Relaxed crystal structures

Ag2CdSnTe2Se2 (P1), relaxed in r2SCAN+rVV10:
{"group": "P1", "cell": {"a": 6.279, "b": 6.272, "c": 7.534, "alpha": 66.16, "beta": 114.29, "gamma": 89.99}, "sites": [["Ag", "1a", 0.2322, 0.2902, 0.5003], ["Ag", "1a", 0.98, 0, 0], ["Cd", "1a", 0.7321, 0.7304, 0.4991], ["Sn", "1a", 0.5045, 0.5014, 0.9992], ["Te", "1a", 0.1202, 0.8807, 0.7424], ["Te", "1a", 0.3623, 0.1352, 0.2561], ["Se", "1a", 0.6167, 0.3732, 0.7602], ["Se", "1a", 0.8525, 0.6302, 0.2389]]}

Ag2SnSe2S (Cmc21), relaxed in r2SCAN+rVV10:
{"group": "Cmc2_1", "cell": {"a": 12.493, "b": 7.324, "c": 6.826}, "sites": [["Ag", "8b", 0.1465, 0.1598, 0], ["Sn", "4a", 0, 0.3315, 0.4779], ["Se", "8b", 0.1699, 0.178, 0.3801], ["S", "4a", 0, 0.3517, 0.8466]]}

Ag2HgSnTe4 (I-4), relaxed in r2SCAN+rVV10:
{"group": "I-4", "cell": {"a": 6.46, "c": 12.783}, "sites": [["Ag", "2a", 0, 0, 0], ["Ag", "2c", 0, 0.5, 0.25], ["Hg", "2d", 0, 0.5, 0.75], ["Sn", "2b", 0, 0, 0.5], ["Te", "8g", 0.2453, 0.2544, 0.1245]]}

Ag2HgSnTe4 (I-4), relaxed in HSEsol:
{"group": "I-4", "cell": {"a": 6.422, "c": 12.691}, "sites": [["Ag", "2a", 0, 0, 0], ["Ag", "2c", 0, 0.5, 0.25], ["Hg", "2d", 0, 0.5, 0.75], ["Sn", "2b", 0, 0, 0.5], ["Te", "8g", 0.2472, 0.2545, 0.1244]]}
